Relaxed structures from a DFT study of these cases:
- H2 adsorbed on hydroxylated monoclinic ZrO2(-111), with 4.5 bridging OH per nm², carrying the product of O-H* + Ru(tmm)(CO)3 → O-Ru(CO)3(tmm·H)*
- the reaction Ru(CO)3(tmm·H)* + H2 → Ru(CO)2(tmm·H)(H2)* + CO on hydroxylated monoclinic ZrO2(-111), with 4.5 bridging OH per nm², carrying the product of O-H* + Ru(tmm)(CO)3 → O-Ru(CO)3(tmm·H)*
- the reaction Ru(CO)3(tmm·H)* + H2 → RuH(CO)3* + tmm·H2 on hydroxylated monoclinic ZrO2(-111), with 4.5 bridging OH per nm², carrying the product of O-H* + Ru(tmm)(CO)3 → O-Ru(CO)3(tmm·H)*
- the reaction Ru(CO)3(tmm·H)* + H2 → RuH(CO)3(tmm·H)* + H* (with that H on an atom that held the fragment) on hydroxylated monoclinic ZrO2(-111), with 4.5 bridging OH per nm², carrying the product of O-H* + Ru(tmm)(CO)3 → O-Ru(CO)3(tmm·H)*

They can include metastable forms and reference structures, such as a clean host or a free molecule. Learned potentials proposed many of the starting structures, and made any amorphous part.

A slab (C7H20O81RuZr36), relaxed in r2SCAN+rVV10 with the first 45 atoms held:
145
Lattice="11.9703 0 0 -4.9808 11.1149 0 0 0 30" pbc="T T F"
H 0.136 2.003 6.001
H 6.455 5.707 6.001
H 0.808 9.414 6
H 7.439 2.711 6.131
H 1.79 6.416 6.131
H -3.862 10.115 6.135
O -0.314 2.757 6.399
O 6.005 6.461 6.4
O 0.357 10.167 6.4
O 7.946 3.331 6.665
O 2.297 7.037 6.664
O -3.355 10.739 6.665
O 10.665 0.424 7.316
O 5.014 4.129 7.315
O -0.636 7.834 7.316
O 4.149 0.677 7.63
O 8.146 0.699 7.563
Zr 9.684 2.355 7.648
O -1.501 4.382 7.631
O 2.496 4.404 7.561
Zr 4.033 6.059 7.648
O -3.155 8.109 7.562
O 4.819 8.087 7.63
Zr -1.617 9.764 7.648
Zr 3.741 2.632 8.046
Zr -1.91 6.337 8.046
Zr 4.411 10.042 8.046
Zr 6.226 0.108 8.101
Zr 0.575 3.813 8.1
Zr 6.894 7.518 8.101
O 1.751 2.014 8.175
O 8.07 5.719 8.178
O 2.42 9.424 8.178
Zr 0.501 0.4 8.405
Zr 6.821 4.106 8.405
Zr 1.17 7.811 8.405
O 5.89 2.14 8.743
O 0.24 5.845 8.743
O 6.559 9.55 8.743
O -0.659 2.231 9.026
O 5.661 5.936 9.027
O 0.01 9.641 9.027
O 8.57 3.07 9.241
O 2.919 6.775 9.241
O -2.731 10.48 9.241
O 3.788 2.993 10
O -1.85 6.726 9.994
O 4.458 10.425 9.976
O 6.676 0.202 10.304
O 1.038 3.889 10.336
O 7.349 7.581 10.303
O 0.247 0.326 10.54
O 6.565 4.022 10.547
O 0.913 7.718 10.541
Zr 5.551 2.027 10.847
Zr 6.237 9.435 10.838
Zr -0.098 5.741 10.862
O -1.399 4.177 11.031
O 4.922 7.872 11.046
O 4.243 0.46 11.053
Zr 0.401 9.739 11.127
Zr -0.278 2.334 11.175
Zr 6.044 6.036 11.166
Zr 8.619 3.567 11.258
Zr 2.975 7.247 11.251
Zr -2.694 10.938 11.294
O 9.732 1.749 11.397
O 4.079 5.416 11.399
O -1.534 9.137 11.445
Zr 8.428 0.177 11.566
Zr 2.772 3.849 11.61
Zr -2.877 7.583 11.596
O 1.78 1.838 11.935
O 8.113 5.595 11.896
O 2.465 9.279 11.855
O -4.002 9.39 12.037
O 7.297 2.004 12.112
O 1.651 5.693 12.125
O 5.229 10.387 12.393
O 4.554 2.891 12.465
O -1.093 6.616 12.47
O 0.501 10.273 13.143
O -0.239 2.786 13.21
O 6.069 6.419 13.19
O 8.975 3.665 13.395
O 3.342 7.357 13.388
O -2.381 11 13.516
O 8.1 0.044 13.668
O 2.43 3.732 13.718
O -3.163 7.487 13.714
Zr 7.832 5.49 14.033
Zr 2.238 9.174 14
Zr 1.499 1.741 14.074
O 0.928 7.611 14.243
Zr 7.797 2.098 14.321
Zr 2.099 5.783 14.325
Zr 5.243 10.656 14.344
Zr 4.592 3.25 14.407
O 6.596 3.886 14.368
Zr -1.054 7.02 14.42
O 0.263 0.149 14.519
O 6.334 8.816 14.466
Zr -3.621 9.411 14.522
Zr -0.549 10.965 14.667
O 5.865 1.482 14.844
O 9.825 1.527 14.778
Zr -1.355 3.559 14.79
O 4.171 5.196 14.82
Zr 4.959 7.242 14.755
O 0.178 5.227 14.854
O -1.43 9.058 14.994
O 3.323 1.7 15.122
O -2.322 5.478 15.092
O 3.962 9.195 15.147
O 1.138 9.972 15.722
O 0.379 2.633 15.793
O 6.76 6.421 15.765
O 8.703 3.153 16.049
O 2.974 6.85 16.022
H 7.283 7.163 16.122
H 0.887 3.312 16.249
H 1.656 10.621 16.21
H 8.251 3.915 16.428
H 2.518 7.614 16.393
O -3.76 9.117 16.44
H 5.763 8.745 17.114
H 6.061 10.496 17.143
O -1.051 6.941 17.278
O 4.078 0.121 17.378
C -1.795 7.717 17.669
C -1.662 10.446 17.718
C 5.832 9.619 17.752
H 4.862 9.774 18.236
Ru -2.895 9.138 18.295
H 6.767 7.299 18.718
H 0.351 0.406 18.803
C 6.85 9.439 18.829
C 7.234 8.137 19.223
C -4.409 10.569 19.273
C -2.107 9.054 20.008
H 3.139 1.375 20.146
H 7.562 7.944 20.237
H -4.022 10.627 20.282
H 3.494 1.099 20.736
O -1.604 8.989 21.034

A slab (C7H18O81RuZr36), relaxed in r2SCAN+rVV10 with the first 45 atoms held:
143
Lattice="11.9703 0 0 -4.9808 11.1149 0 0 0 30" pbc="T T F"
H 0.136 2.003 6.001
H 6.455 5.707 6.001
H 0.808 9.414 6
H 7.439 2.711 6.131
H 1.79 6.416 6.131
H -3.862 10.115 6.135
O -0.314 2.757 6.399
O 6.005 6.461 6.4
O 0.357 10.167 6.4
O 7.946 3.331 6.665
O 2.297 7.037 6.664
O -3.355 10.739 6.665
O 10.665 0.424 7.316
O 5.014 4.129 7.315
O -0.636 7.834 7.316
O 4.149 0.677 7.63
O 8.146 0.699 7.563
Zr 9.684 2.355 7.648
O -1.501 4.382 7.631
O 2.496 4.404 7.561
Zr 4.033 6.059 7.648
O -3.155 8.109 7.562
O 4.819 8.087 7.63
Zr -1.617 9.764 7.648
Zr 3.741 2.632 8.046
Zr -1.91 6.337 8.046
Zr 4.411 10.042 8.046
Zr 6.226 0.108 8.101
Zr 0.575 3.813 8.1
Zr 6.894 7.518 8.101
O 1.751 2.014 8.175
O 8.07 5.719 8.178
O 2.42 9.424 8.178
Zr 0.501 0.4 8.405
Zr 6.821 4.106 8.405
Zr 1.17 7.811 8.405
O 5.89 2.14 8.743
O 0.24 5.845 8.743
O 6.559 9.55 8.743
O -0.659 2.231 9.026
O 5.661 5.936 9.027
O 0.01 9.641 9.027
O 8.57 3.07 9.241
O 2.919 6.775 9.241
O -2.731 10.48 9.241
O 3.789 2.995 9.999
O -1.85 6.728 9.995
O 4.46 10.427 9.976
O 6.677 0.202 10.304
O 1.038 3.89 10.335
O 7.349 7.581 10.304
O 0.247 0.327 10.54
O 6.566 4.022 10.547
O 0.912 7.718 10.54
Zr 5.551 2.027 10.848
Zr 6.237 9.435 10.838
Zr -0.098 5.742 10.862
O 4.243 0.46 11.05
O -1.4 4.177 11.027
O 4.922 7.871 11.042
Zr 0.401 9.739 11.127
Zr -0.278 2.335 11.176
Zr 6.044 6.037 11.166
Zr 8.62 3.567 11.258
Zr 2.975 7.247 11.25
Zr -2.694 10.939 11.292
O 9.734 1.749 11.401
O 4.08 5.416 11.399
O -1.534 9.137 11.445
Zr 8.428 0.176 11.565
Zr 2.773 3.85 11.609
Zr -2.876 7.583 11.598
O 1.781 1.841 11.932
O 8.114 5.595 11.897
O 2.466 9.279 11.852
O -4.001 9.391 12.036
O 7.297 2.003 12.111
O 1.651 5.692 12.125
O 5.224 10.376 12.394
O 4.552 2.89 12.466
O -1.095 6.615 12.473
O 0.503 10.275 13.141
O -0.234 2.804 13.208
O 6.072 6.425 13.191
O 8.976 3.665 13.395
O 3.344 7.355 13.386
O -2.37 11.005 13.512
O 8.101 0.045 13.669
O 2.432 3.734 13.719
O -3.162 7.491 13.719
Zr 7.833 5.491 14.033
Zr 2.239 9.172 13.996
Zr 1.504 1.746 14.069
O 0.928 7.61 14.235
Zr 7.798 2.098 14.32
Zr 2.098 5.784 14.327
Zr 5.243 10.657 14.344
Zr 4.593 3.25 14.408
O 6.597 3.887 14.364
Zr -1.055 7.024 14.422
O 0.258 0.161 14.467
O 6.339 8.819 14.487
Zr -3.616 9.428 14.512
Zr -0.544 10.964 14.668
O 5.868 1.483 14.842
O 9.827 1.528 14.778
Zr -1.354 3.56 14.79
O 4.172 5.197 14.82
Zr 4.958 7.242 14.755
O 0.181 5.233 14.874
O -1.423 9.056 14.994
O 3.325 1.7 15.126
O -2.32 5.478 15.089
O 3.961 9.19 15.144
O 1.146 9.967 15.716
O 0.378 2.623 15.796
O 6.754 6.41 15.768
O 8.702 3.153 16.048
O 2.973 6.851 16.021
H 7.268 7.145 16.144
H 0.885 3.305 16.249
H 1.663 10.61 16.212
H 8.251 3.914 16.43
H 2.518 7.616 16.392
O -3.748 9.261 16.438
H 5.787 9.282 16.982
H 6.18 11.026 17.004
O 4.206 0.164 17.401
O -1.315 6.958 17.402
C 5.879 10.165 17.608
C -1.59 10.54 17.727
C -1.976 7.812 17.777
H 4.901 10.38 18.051
Ru -2.945 9.364 18.315
H 0.56 0.84 18.605
C 6.836 9.945 18.733
H 6.522 7.821 18.756
C -4.324 11.018 19.141
C 7.061 8.636 19.225
C -2.222 9.312 20.057
H -3.964 11.094 20.159
H 7.318 8.481 20.266
O -1.767 9.258 21.107

A slab (C3H12O81RuZr36), relaxed in r2SCAN+rVV10 with the first 45 atoms held:
133
Lattice="11.9703 0 0 -4.9808 11.1149 0 0 0 30" pbc="T T F"
H 0.136 2.003 6.001
H 6.455 5.707 6.001
H 0.808 9.414 6
H 7.439 2.711 6.131
H 1.79 6.416 6.131
H -3.862 10.115 6.135
O -0.314 2.757 6.399
O 6.005 6.461 6.4
O 0.357 10.167 6.4
O 7.946 3.331 6.665
O 2.297 7.037 6.664
O -3.355 10.739 6.665
O 10.665 0.424 7.316
O 5.014 4.129 7.315
O -0.636 7.834 7.316
O 4.149 0.677 7.63
O 8.146 0.699 7.563
Zr 9.684 2.355 7.648
O -1.501 4.382 7.631
O 2.496 4.404 7.561
Zr 4.033 6.059 7.648
O -3.155 8.109 7.562
O 4.819 8.087 7.63
Zr -1.617 9.764 7.648
Zr 3.741 2.632 8.046
Zr -1.91 6.337 8.046
Zr 4.411 10.042 8.046
Zr 6.226 0.108 8.101
Zr 0.575 3.813 8.1
Zr 6.894 7.518 8.101
O 1.751 2.014 8.175
O 8.07 5.719 8.178
O 2.42 9.424 8.178
Zr 0.501 0.4 8.405
Zr 6.821 4.106 8.405
Zr 1.17 7.811 8.405
O 5.89 2.14 8.743
O 0.24 5.845 8.743
O 6.559 9.55 8.743
O -0.659 2.231 9.026
O 5.661 5.936 9.027
O 0.01 9.641 9.027
O 8.57 3.07 9.241
O 2.919 6.775 9.241
O -2.731 10.48 9.241
O 3.789 2.994 10
O -1.846 6.723 9.991
O 4.457 10.422 9.98
O 6.677 0.201 10.307
O 1.038 3.889 10.335
O 7.349 7.59 10.304
O 0.247 0.323 10.541
O 6.563 4.019 10.547
O 0.913 7.719 10.541
Zr 5.554 2.029 10.848
Zr 6.23 9.439 10.842
Zr -0.093 5.738 10.861
O 4.242 0.46 11.047
O -1.398 4.176 11.031
O 4.92 7.875 11.045
Zr 0.401 9.738 11.128
Zr -0.28 2.334 11.176
Zr 6.042 6.037 11.17
Zr 8.618 3.568 11.26
Zr 2.975 7.25 11.255
Zr -2.691 10.946 11.287
O 9.73 1.75 11.395
O 4.079 5.417 11.401
O -1.539 9.138 11.441
Zr 8.427 0.177 11.574
Zr 2.773 3.848 11.61
Zr -2.875 7.574 11.58
O 1.778 1.842 11.931
O 8.109 5.593 11.889
O 2.461 9.28 11.864
O 7.298 2.004 12.115
O 1.653 5.693 12.122
O -4.006 9.392 12.06
O 5.229 10.395 12.402
O 4.55 2.885 12.466
O -1.093 6.616 12.463
O 0.494 10.273 13.144
O -0.241 2.776 13.211
O 6.067 6.426 13.187
O 8.978 3.676 13.397
O 3.34 7.364 13.392
O -2.384 11.007 13.494
O 8.093 0.043 13.677
O 2.43 3.728 13.718
O -3.163 7.477 13.685
Zr 7.823 5.495 14.04
Zr 2.235 9.175 14.014
Zr 1.494 1.744 14.074
O 0.921 7.618 14.24
Zr 7.794 2.103 14.325
Zr 2.096 5.785 14.322
Zr 4.588 3.249 14.409
O 6.59 3.884 14.353
Zr -1.057 7.02 14.413
O 6.328 8.825 14.447
Zr -3.637 9.399 14.427
Zr 5.236 10.662 14.359
O 0.273 0.134 14.531
Zr -0.559 10.967 14.661
O 5.86 1.484 14.844
O 9.823 1.534 14.768
Zr -1.356 3.57 14.792
O 0.168 5.226 14.814
O 4.17 5.198 14.807
Zr 4.958 7.241 14.773
O -1.475 9.07 14.985
O 3.319 1.689 15.129
O -2.321 5.498 15.108
O 3.962 9.197 15.164
O 6.749 6.419 15.736
O 1.1 9.976 15.735
O 0.376 2.634 15.778
O 8.705 3.165 16.04
O 2.962 6.841 16.015
H 7.264 7.161 16.118
H 1.62 10.604 16.247
H 0.885 3.253 16.311
H 8.265 3.921 16.446
H 2.5 7.583 16.42
O -3.815 8.888 16.379
O -0.407 7.045 17.273
O 3.857 0.083 17.623
C -1.318 7.653 17.637
C -1.865 10.353 17.817
H 8.461 7.122 18.001
Ru -2.815 8.594 18.001
C -2.481 8.354 19.857
O -2.333 8.18 20.978

A slab (C3H12O81RuZr36), relaxed in r2SCAN+rVV10 with the first 45 atoms held:
133
Lattice="11.9703 0 0 -4.9808 11.1149 0 0 0 30" pbc="T T F"
H 0.136 2.003 6.001
H 6.455 5.707 6.001
H 0.808 9.414 6
H 7.439 2.71 6.131
H 1.79 6.416 6.131
H -3.862 10.115 6.135
O -0.314 2.757 6.399
O 6.005 6.461 6.4
O 0.357 10.167 6.4
O 7.946 3.331 6.665
O 2.297 7.037 6.664
O -3.355 10.739 6.665
O 10.665 0.424 7.316
O 5.014 4.129 7.315
O -0.636 7.834 7.316
O 4.15 0.677 7.63
O 8.146 0.699 7.563
Zr 9.684 2.355 7.648
O -1.501 4.382 7.631
O 2.496 4.404 7.561
Zr 4.033 6.059 7.648
O -3.154 8.109 7.562
O 4.819 8.087 7.63
Zr -1.617 9.764 7.648
Zr 3.741 2.632 8.046
Zr -1.91 6.337 8.046
Zr 4.411 10.042 8.046
Zr 6.226 0.108 8.101
Zr 0.575 3.813 8.1
Zr 6.894 7.518 8.101
O 1.75 2.014 8.175
O 8.07 5.719 8.178
O 2.42 9.424 8.178
Zr 0.501 0.4 8.405
Zr 6.821 4.106 8.405
Zr 1.17 7.811 8.405
O 5.89 2.14 8.743
O 0.24 5.845 8.743
O 6.559 9.55 8.743
O -0.659 2.231 9.026
O 5.661 5.936 9.027
O 0.01 9.641 9.027
O 8.57 3.07 9.241
O 2.919 6.775 9.241
O -2.731 10.48 9.241
O 3.787 2.997 10
O -1.844 6.725 9.993
O 4.457 10.425 9.976
O 6.675 0.199 10.302
O 1.039 3.889 10.34
O 7.349 7.584 10.303
O 0.248 0.326 10.54
O 6.563 4.023 10.548
O 0.915 7.719 10.541
Zr 5.55 2.029 10.845
Zr 6.233 9.437 10.839
Zr -0.095 5.74 10.867
O -1.399 4.175 11.028
O 4.918 7.875 11.041
O 4.242 0.461 11.051
Zr 0.403 9.736 11.123
Zr -0.28 2.333 11.176
Zr 6.044 6.041 11.168
Zr 8.618 3.569 11.258
Zr 2.975 7.248 11.255
Zr -2.692 10.942 11.291
O 9.732 1.748 11.395
O 4.079 5.417 11.404
O -1.533 9.139 11.447
Zr 8.426 0.177 11.565
Zr 2.771 3.851 11.613
Zr -2.864 7.575 11.59
O 1.779 1.838 11.94
O 8.112 5.599 11.894
O 2.46 9.28 11.865
O -4.002 9.389 12.036
O 7.292 2 12.104
O 1.653 5.696 12.133
O 5.222 10.39 12.397
O 4.545 2.883 12.469
O -1.079 6.609 12.474
O 0.491 10.27 13.141
O -0.235 2.79 13.212
O 6.068 6.441 13.186
O 8.966 3.653 13.383
O 3.335 7.369 13.398
O -2.369 11 13.517
O 8.09 0.05 13.671
O 2.431 3.736 13.726
O -3.122 7.493 13.701
Zr 7.817 5.499 14.033
Zr 2.233 9.178 14.013
Zr 1.497 1.745 14.081
Zr 7.799 2.112 14.311
Zr 2.103 5.795 14.336
O 0.921 7.624 14.289
Zr 4.583 3.271 14.407
O 6.588 3.897 14.352
O 6.313 8.837 14.445
Zr -3.68 9.406 14.449
Zr 5.222 10.669 14.352
O 0.251 0.156 14.506
Zr -1.054 6.984 14.452
Zr -0.527 11.033 14.647
O 5.853 1.51 14.825
O 9.819 1.536 14.763
Zr -1.357 3.547 14.793
O 4.178 5.212 14.795
Zr 4.96 7.25 14.783
O 0.176 5.242 14.866
O -2.323 5.435 15.055
O -1.378 9.102 15.064
O 3.323 1.708 15.153
O 3.953 9.205 15.164
O 6.775 6.446 15.732
O 1.131 10.056 15.718
O 0.376 2.626 15.776
O 8.689 3.146 16.038
O 3.003 6.839 16.023
H 7.306 7.183 16.111
H 1.683 10.649 16.237
O -3.673 8.862 16.308
H 0.878 3.204 16.358
H 8.246 3.901 16.442
H 2.564 7.568 16.476
H -1.772 7.148 16.666
Ru -1.786 8.742 17.109
C -0.015 8.478 17.707
C -1.936 10.609 17.766
O 1.029 8.239 18.113
O 2.934 0.493 18.301
C -2.445 8.074 18.731
O -2.875 7.619 19.685

A slab (C7H20O81RuZr36), relaxed in r2SCAN+rVV10 with the first 45 atoms held:
145
Lattice="11.9703 0 0 -4.9808 11.1149 0 0 0 30" pbc="T T F"
H 0.136 2.003 6.001
H 6.455 5.707 6.001
H 0.808 9.414 6
H 7.439 2.711 6.131
H 1.79 6.416 6.131
H -3.862 10.115 6.135
O -0.314 2.757 6.399
O 6.005 6.461 6.4
O 0.357 10.167 6.4
O 7.946 3.331 6.665
O 2.297 7.037 6.664
O -3.355 10.739 6.665
O 10.665 0.424 7.316
O 5.014 4.129 7.315
O -0.636 7.834 7.316
O 4.149 0.677 7.63
O 8.146 0.699 7.563
Zr 9.684 2.355 7.648
O -1.501 4.382 7.631
O 2.496 4.404 7.561
Zr 4.033 6.059 7.648
O -3.155 8.109 7.562
O 4.819 8.087 7.63
Zr -1.617 9.764 7.648
Zr 3.741 2.632 8.046
Zr -1.91 6.337 8.046
Zr 4.411 10.042 8.046
Zr 6.226 0.108 8.101
Zr 0.575 3.813 8.1
Zr 6.894 7.518 8.101
O 1.751 2.014 8.175
O 8.07 5.719 8.178
O 2.42 9.424 8.178
Zr 0.501 0.4 8.405
Zr 6.821 4.106 8.405
Zr 1.17 7.811 8.405
O 5.89 2.14 8.743
O 0.24 5.845 8.743
O 6.559 9.55 8.743
O -0.659 2.231 9.026
O 5.661 5.936 9.027
O 0.01 9.641 9.027
O 8.57 3.07 9.241
O 2.919 6.775 9.241
O -2.731 10.48 9.241
O 3.789 2.992 10
O -1.848 6.727 9.991
O 4.457 10.424 9.98
O 6.679 0.201 10.308
O 1.04 3.888 10.335
O 7.346 7.585 10.301
O 0.247 0.325 10.54
O 6.564 4.02 10.546
O 0.914 7.72 10.541
Zr 5.552 2.026 10.847
Zr 6.234 9.437 10.843
Zr -0.096 5.741 10.86
O -1.398 4.177 11.026
O 4.92 7.873 11.046
O 4.244 0.459 11.055
Zr 0.402 9.739 11.131
Zr -0.277 2.332 11.172
Zr 6.042 6.037 11.165
Zr 8.62 3.57 11.254
Zr 2.974 7.248 11.253
Zr -2.694 10.936 11.295
O 9.733 1.75 11.396
O 4.077 5.416 11.399
O -1.534 9.137 11.443
Zr 8.432 0.174 11.574
Zr 2.773 3.847 11.609
Zr -2.879 7.584 11.587
O 1.785 1.833 11.935
O 8.11 5.599 11.884
O 2.462 9.279 11.865
O -4.004 9.39 12.041
O 7.3 2.004 12.114
O 1.652 5.694 12.124
O 5.229 10.386 12.407
O 4.556 2.892 12.463
O -1.095 6.616 12.463
O -0.226 2.789 13.2
O 6.065 6.421 13.188
O 0.492 10.267 13.151
O 8.973 3.684 13.388
O 3.343 7.357 13.396
O -2.384 10.994 13.518
O 8.091 0.041 13.68
O 2.435 3.732 13.716
O -3.164 7.484 13.699
Zr 7.83 5.494 14.027
Zr 2.235 9.176 14.011
Zr 1.498 1.735 14.073
O 0.926 7.613 14.249
Zr 7.795 2.103 14.309
Zr 2.1 5.782 14.322
Zr 4.592 3.25 14.405
O 6.597 3.883 14.363
Zr -1.055 7.021 14.411
Zr 5.241 10.661 14.364
O 0.273 0.133 14.542
O 6.326 8.814 14.467
Zr -3.629 9.387 14.528
O 9.831 1.55 14.71
Zr -0.559 10.966 14.673
O 5.862 1.482 14.848
Zr -1.351 3.575 14.768
O 0.175 5.221 14.819
O 4.173 5.195 14.827
Zr 4.959 7.238 14.766
O -1.452 9.056 15.002
O 3.32 1.703 15.117
O -2.321 5.489 15.1
O 3.958 9.193 15.161
O 6.777 6.399 15.741
O 1.117 9.976 15.741
O 0.361 2.627 15.784
O 8.722 3.14 16.042
O 2.964 6.84 16.029
H 7.3 7.15 16.094
H 1.64 10.628 16.219
H 0.872 3.275 16.281
H 8.275 3.901 16.429
H 2.502 7.601 16.401
O -3.806 8.925 16.436
H 10.433 0.581 16.78
H 6.102 8.859 16.994
H 5.422 10.999 17.057
O -0.703 6.97 17.156
O 3.771 0.058 17.384
C -1.562 7.629 17.531
C -1.879 10.312 17.743
H 5.381 7.422 17.774
C 5.746 8.436 17.938
Ru -2.874 8.797 18.261
H 4.924 9.049 18.309
H 7.303 6.377 18.634
C 6.872 8.45 18.926
H 6.851 10.59 19.029
C 7.597 7.271 19.172
C 7.341 9.698 19.402
C -2.026 8.73 19.944
H 8.088 7.104 20.122
H -4.232 9.786 20.406
O -1.496 8.71 20.959

A slab (C7H20O81RuZr36), relaxed in r2SCAN+rVV10 with the first 45 atoms held:
145
Lattice="11.9703 0 0 -4.9808 11.1149 0 0 0 30" pbc="T T F"
H 0.136 2.003 6.001
H 6.455 5.707 6.001
H 0.808 9.414 6
H 7.439 2.711 6.131
H 1.79 6.416 6.131
H -3.862 10.115 6.135
O -0.314 2.757 6.399
O 6.005 6.461 6.4
O 0.357 10.167 6.4
O 7.946 3.331 6.665
O 2.297 7.037 6.664
O -3.355 10.739 6.665
O 10.665 0.424 7.316
O 5.014 4.129 7.315
O -0.636 7.834 7.316
O 4.149 0.677 7.63
O 8.146 0.699 7.563
Zr 9.684 2.355 7.648
O -1.501 4.382 7.631
O 2.496 4.404 7.561
Zr 4.033 6.059 7.648
O -3.155 8.109 7.562
O 4.819 8.087 7.63
Zr -1.617 9.764 7.648
Zr 3.741 2.632 8.046
Zr -1.91 6.337 8.046
Zr 4.411 10.042 8.046
Zr 6.226 0.108 8.101
Zr 0.575 3.813 8.1
Zr 6.894 7.518 8.101
O 1.751 2.014 8.175
O 8.07 5.719 8.178
O 2.42 9.424 8.178
Zr 0.501 0.4 8.405
Zr 6.821 4.106 8.405
Zr 1.17 7.811 8.405
O 5.89 2.14 8.743
O 0.24 5.845 8.743
O 6.559 9.55 8.743
O -0.659 2.231 9.026
O 5.661 5.936 9.027
O 0.01 9.641 9.027
O 8.57 3.07 9.241
O 2.919 6.775 9.241
O -2.731 10.48 9.241
O 3.789 2.995 10
O -1.85 6.727 9.995
O 4.459 10.427 9.975
O 6.677 0.202 10.304
O 1.038 3.89 10.335
O 7.349 7.581 10.304
O 0.247 0.327 10.54
O 6.566 4.022 10.547
O 0.912 7.718 10.54
Zr 5.552 2.027 10.848
Zr 6.237 9.435 10.838
Zr -0.098 5.741 10.862
O -1.4 4.177 11.027
O 4.922 7.871 11.043
O 4.243 0.46 11.05
Zr 0.401 9.739 11.127
Zr -0.278 2.335 11.176
Zr 6.044 6.037 11.167
Zr 2.975 7.247 11.25
Zr 8.62 3.567 11.258
Zr -2.693 10.939 11.292
O 9.734 1.749 11.401
O 4.08 5.416 11.399
O -1.534 9.137 11.445
Zr 8.428 0.176 11.565
Zr 2.773 3.85 11.609
Zr -2.876 7.583 11.597
O 1.782 1.84 11.933
O 8.114 5.595 11.898
O 2.466 9.279 11.852
O -4 9.391 12.036
O 7.298 2.004 12.112
O 1.65 5.692 12.125
O 5.223 10.377 12.393
O 4.554 2.892 12.467
O -1.095 6.615 12.473
O 0.502 10.274 13.141
O -0.233 2.805 13.208
O 6.071 6.422 13.191
O 8.975 3.666 13.395
O 3.343 7.355 13.385
O -2.369 11.005 13.512
O 8.101 0.044 13.668
O 2.433 3.734 13.719
O -3.163 7.491 13.719
Zr 7.833 5.491 14.033
Zr 2.239 9.172 13.996
Zr 1.505 1.746 14.069
O 0.928 7.609 14.235
Zr 7.8 2.098 14.321
Zr 2.098 5.784 14.327
Zr 5.243 10.656 14.342
Zr 4.594 3.25 14.41
O 6.599 3.888 14.374
Zr -1.056 7.023 14.422
O 0.259 0.16 14.465
O 6.338 8.818 14.481
Zr -3.616 9.428 14.51
Zr -0.543 10.964 14.669
O 5.868 1.482 14.841
O 9.831 1.527 14.769
Zr -1.354 3.56 14.79
O 4.172 5.197 14.822
Zr 4.957 7.243 14.754
O 0.181 5.233 14.875
O -1.425 9.055 14.995
O 3.326 1.7 15.127
O -2.321 5.477 15.09
O 3.961 9.189 15.143
O 1.147 9.966 15.716
O 0.378 2.622 15.796
O 6.756 6.423 15.771
O 8.713 3.144 16.048
O 2.972 6.852 16.021
H 7.267 7.17 16.127
H 1.664 10.608 16.214
H 0.885 3.303 16.251
H 8.269 3.901 16.448
H 2.517 7.617 16.391
O -3.756 9.255 16.434
H 5.774 9.316 16.969
H 6.188 11.056 16.988
O 4.199 0.145 17.396
O -1.336 6.941 17.42
C 5.875 10.199 17.592
C -1.597 10.522 17.725
C -2 7.795 17.788
H 7.544 5.402 17.971
H 4.897 10.427 18.032
Ru -2.961 9.357 18.315
H 7.941 5.059 18.502
H 0.576 0.853 18.59
H 6.486 7.849 18.743
C 6.824 9.968 18.722
C -4.322 11.031 19.129
C 7.032 8.658 19.215
C -2.248 9.302 20.06
H -3.965 11.106 20.148
H 7.281 8.497 20.258
O -1.8 9.244 21.112
